Relaxed structures: Fm-3m Cu(111) on Pnma Ca2GeO4(100)

12 cells of Cu(111) on 2 of Ca2GeO4(100), with [10-1] along [001]; the film is strained by +3.8% and +3.2% in the plane and −2.3% along its normal. The learned potential PET-MAD placed the film on the substrate, for up to three pairs of terminations. DFT then relaxed up to 6 Å on each side of the interface, with the rest of the substrate held and the rest of the film rigid, and the same atoms of each slab alone.

The interface (Ca32Cu72Ge16O64), relaxed in r2SCAN+rVV10:
184
Lattice="5.2371 0 0 0 13.5384 0 0 0 48" pbc="T T F"
Ca 2.791 1.692 7.31
Ca 2.791 8.462 7.31
O 3.718 3.599 7.692
O 3.717 6.556 7.696
O 3.718 10.368 7.692
O 3.717 13.325 7.696
Ge 3.054 5.076 8.4
Ge 3.054 11.845 8.4
O 1.338 5.077 8.599
O 1.338 11.846 8.599
O 1.485 1.69 9.004
O 1.485 8.459 9.004
Ca 0.047 3.427 9.504
Ca 0.047 6.723 9.508
Ca 0.047 10.196 9.504
Ca 0.047 13.492 9.508
O 3.817 5.074 10.029
O 3.817 11.843 10.029
O 4.006 1.692 10.516
O 4.006 8.461 10.516
Ge 2.271 1.691 10.633
Ge 2.271 8.46 10.633
O 1.504 0.299 11.384
O 1.502 3.083 11.383
O 1.504 7.068 11.384
O 1.502 9.852 11.383
Ca 2.599 5.076 11.968
Ca 2.599 11.845 11.968
Ca 5.195 1.692 12.649
Ca 5.195 8.461 12.649
O 4.105 3.677 13.29
O 4.105 6.477 13.29
O 4.105 10.446 13.29
O 4.105 13.246 13.29
O 1.386 5.077 14.099
Ge 4.877 5.077 14.06
O 1.386 11.846 14.099
Ge 4.877 11.846 14.06
O 1.111 1.692 14.626
O 1.111 8.461 14.626
Ca 2.619 0 15.154
Ca 2.619 3.385 15.154
Ca 2.619 6.769 15.154
Ca 2.619 10.154 15.154
O 4.126 5.077 15.682
O 4.126 11.846 15.682
Ge 0.36 1.692 16.248
O 3.851 1.692 16.209
Ge 0.36 8.461 16.248
O 3.851 8.461 16.209
O 1.132 0.292 17.018
O 1.132 3.092 17.018
O 1.132 7.061 17.018
O 1.132 9.861 17.018
Ca 0.042 5.077 17.659
Ca 0.042 11.846 17.659
Ca 2.66 1.692 18.326
Ca 2.66 8.461 18.326
O 3.75 3.677 18.967
O 3.75 6.477 18.967
O 3.75 10.446 18.967
O 3.75 13.246 18.967
Ge 2.979 5.077 19.737
Ge 2.979 11.846 19.737
O 1.232 5.077 19.776
O 1.232 11.846 19.776
O 1.508 1.692 20.303
O 1.508 8.461 20.303
Ca 0 0 20.831
Ca 0 3.385 20.831
Ca 0 6.769 20.831
Ca 0 10.154 20.831
O 3.729 5.077 21.359
O 3.729 11.846 21.359
Ge 2.258 1.692 21.925
O 4.005 1.692 21.886
Ge 2.258 8.461 21.925
O 4.005 8.461 21.886
O 1.487 0.292 22.695
O 1.487 3.092 22.695
O 1.487 7.061 22.695
O 1.487 9.861 22.695
Ca 2.577 5.077 23.336
Ca 2.577 11.846 23.336
Ca 5.227 1.696 24.014
Ca 5.228 8.457 24.014
O 4.119 3.676 24.581
O 4.12 6.476 24.581
O 4.135 10.447 24.555
O 4.135 13.244 24.555
Ge 4.88 5.076 25.327
Ge 4.9 11.845 25.298
O 1.376 5.076 25.535
O 1.396 11.845 25.48
O 1.205 1.694 25.987
O 1.206 8.459 25.987
Ca 2.696 0.037 26.474
Ca 2.687 3.33 26.52
Ca 2.688 6.822 26.52
Ca 2.697 10.115 26.474
O 4.072 5.076 26.929
O 4.11 11.845 26.905
O 3.971 1.664 27.377
O 3.974 8.488 27.379
Ge 0.442 1.661 27.61
Ge 0.445 8.488 27.611
O 1.215 0.257 28.361
O 1.112 3.08 28.416
O 1.117 7.069 28.412
O 1.219 9.891 28.363
Ca 0.223 5.077 28.554
Ca 0.225 11.845 28.565
Cu 1.86 0.485 30.591
Cu 0.669 2.839 30.635
Cu 1.863 9.637 30.573
Cu 0.676 7.289 30.654
Cu 4.489 0.54 30.818
Cu 3.285 2.825 30.768
Cu 3.283 7.314 30.773
Cu 4.478 9.607 30.809
Cu 2.01 5.047 30.93
Cu 3.215 11.82 30.863
Cu 4.494 5.057 31.026
Cu 0.571 11.821 31.121
Cu 1.923 2.058 32.68
Cu 4.581 2.108 32.725
Cu 0.625 8.85 32.688
Cu 3.173 8.842 32.718
Cu 0.647 4.289 32.824
Cu 1.918 6.617 32.773
Cu 4.579 6.663 32.787
Cu 1.943 11.035 32.85
Cu 0.613 13.444 32.822
Cu 3.177 13.381 32.752
Cu 3.222 4.274 32.886
Cu 4.475 11.053 32.89
Cu 0.618 1.374 34.789
Cu 3.235 1.366 34.753
Cu 1.918 3.579 34.817
Cu 4.551 3.596 34.813
Cu 0.612 5.865 34.787
Cu 3.236 5.881 34.779
Cu 1.905 8.123 34.775
Cu 4.53 8.146 34.766
Cu 3.212 10.345 34.833
Cu 0.603 10.356 34.807
Cu 1.917 12.634 34.791
Cu 4.524 12.653 34.782
Cu 1.917 0.602 36.794
Cu 4.535 0.602 36.794
Cu 0.608 2.858 36.794
Cu 3.226 2.858 36.794
Cu 1.917 5.114 36.794
Cu 4.535 5.114 36.794
Cu 0.608 7.371 36.794
Cu 3.226 7.371 36.794
Cu 1.917 9.627 36.794
Cu 4.535 9.627 36.794
Cu 0.608 11.884 36.794
Cu 3.226 11.884 36.794
Cu 1.914 2.105 38.784
Cu 4.532 2.105 38.784
Cu 0.605 4.361 38.784
Cu 3.223 4.361 38.784
Cu 1.914 6.618 38.784
Cu 4.532 6.618 38.784
Cu 0.605 8.874 38.784
Cu 3.223 8.874 38.784
Cu 1.914 11.131 38.784
Cu 4.532 11.131 38.784
Cu 0.605 13.387 38.784
Cu 3.223 13.387 38.784
Cu 0.605 1.357 40.758
Cu 3.224 1.357 40.758
Cu 1.915 3.614 40.758
Cu 4.533 3.614 40.758
Cu 0.605 5.87 40.758
Cu 3.224 5.87 40.758
Cu 1.915 8.127 40.758
Cu 4.533 8.127 40.758
Cu 0.605 10.383 40.758
Cu 3.224 10.383 40.758
Cu 1.915 12.639 40.758
Cu 4.533 12.639 40.758

The strained slab of Fm-3m Cu(111) alone (Cu72), relaxed in r2SCAN+rVV10:
72
Lattice="5.2371 0 0 0 13.5384 0 0 0 23.04" pbc="T T F"
Cu 1.918 0.558 6.547
Cu 4.538 0.557 6.547
Cu 0.61 2.814 6.547
Cu 3.229 2.814 6.548
Cu 1.918 5.07 6.547
Cu 4.537 5.07 6.547
Cu 0.609 7.326 6.547
Cu 3.227 7.327 6.547
Cu 1.918 9.583 6.547
Cu 4.537 9.582 6.547
Cu 0.609 11.84 6.547
Cu 3.227 11.84 6.547
Cu 1.917 2.073 8.518
Cu 4.535 2.073 8.518
Cu 0.607 4.329 8.517
Cu 3.226 4.33 8.517
Cu 1.917 6.586 8.517
Cu 4.535 6.586 8.517
Cu 0.608 8.842 8.518
Cu 3.226 8.842 8.517
Cu 1.917 11.099 8.517
Cu 4.536 11.099 8.517
Cu 0.608 13.355 8.518
Cu 3.226 13.356 8.517
Cu 0.607 1.337 10.517
Cu 3.226 1.336 10.517
Cu 1.916 3.593 10.517
Cu 4.534 3.593 10.517
Cu 0.607 5.849 10.517
Cu 3.226 5.849 10.517
Cu 1.917 8.105 10.517
Cu 4.535 8.106 10.517
Cu 0.607 10.362 10.517
Cu 3.226 10.362 10.517
Cu 1.917 12.618 10.517
Cu 4.535 12.618 10.517
Cu 1.916 0.586 12.514
Cu 4.535 0.586 12.514
Cu 0.607 2.843 12.514
Cu 3.226 2.843 12.514
Cu 1.916 5.099 12.514
Cu 4.535 5.099 12.514
Cu 0.607 7.355 12.514
Cu 3.226 7.355 12.514
Cu 1.916 9.612 12.514
Cu 4.535 9.612 12.514
Cu 0.607 11.868 12.514
Cu 3.226 11.868 12.514
Cu 1.913 2.089 14.505
Cu 4.532 2.089 14.505
Cu 0.604 4.346 14.505
Cu 3.223 4.346 14.505
Cu 1.913 6.602 14.505
Cu 4.532 6.602 14.505
Cu 0.604 8.859 14.505
Cu 3.223 8.859 14.505
Cu 1.913 11.115 14.505
Cu 4.532 11.115 14.505
Cu 0.604 13.371 14.505
Cu 3.223 13.371 14.505
Cu 0.605 1.342 16.479
Cu 3.223 1.342 16.479
Cu 1.914 3.598 16.479
Cu 4.533 3.598 16.479
Cu 0.605 5.855 16.479
Cu 3.223 5.855 16.479
Cu 1.914 8.111 16.479
Cu 4.533 8.111 16.479
Cu 0.605 10.368 16.479
Cu 3.223 10.368 16.479
Cu 1.914 12.624 16.479
Cu 4.533 12.624 16.479
